Relaxed crystal structures

Au4Pb (I4/m), relaxed in r2SCAN:
{"group": "I4/m", "cell": {"a": 6.625, "c": 4.527}, "sites": [["Pb", "2a", 0, 0, 0], ["Au", "8h", 0.1969, 0.4226, 0]]}

KAu4 (I4/mmm), relaxed in r2SCAN:
{"group": "I4/mmm", "cell": {"a": 6.534, "c": 5.118}, "sites": [["K", "2a", 0, 0, 0], ["Au", "8j", 0.2014, 0.5, 0]]}

CsAu4 (P-6m2), relaxed in r2SCAN:
{"group": "P-6m2", "cell": {"a": 5.682, "c": 4.576}, "sites": [["Cs", "1a", 0, 0, 0], ["Au", "1c", "1/3", "2/3", 0], ["Au", "3k", 0.5044, 0.4956, 0.5]]}

BaAu4 (I4/mmm), relaxed in r2SCAN:
{"group": "I4/mmm", "cell": {"a": 4.641, "c": 11.373}, "sites": [["Ba", "2a", 0, 0, 0], ["Au", "4d", 0, 0.5, 0.25], ["Au", "4e", 0, 0, 0.3841]]}

BaAu4 (Cmcm), relaxed in r2SCAN:
{"group": "Cmcm", "cell": {"a": 6.811, "b": 11.126, "c": 6.432}, "sites": [["Ba", "4c", 0, 0.2672, 0.25], ["Au", "4c", 0, 0.8361, 0.25], ["Au", "4c", 0, 0.5957, 0.25], ["Au", "8e", 0.2071, 0, 0]]}

BaAu4 (Cmcm), relaxed in PBE:
{"group": "Cmcm", "cell": {"a": 6.931, "b": 11.23, "c": 6.426}, "sites": [["Ba", "4c", 0, 0.2688, 0.25], ["Au", "4c", 0, 0.8347, 0.25], ["Au", "4c", 0, 0.594, 0.25], ["Au", "8e", 0.2056, 0, 0]]}
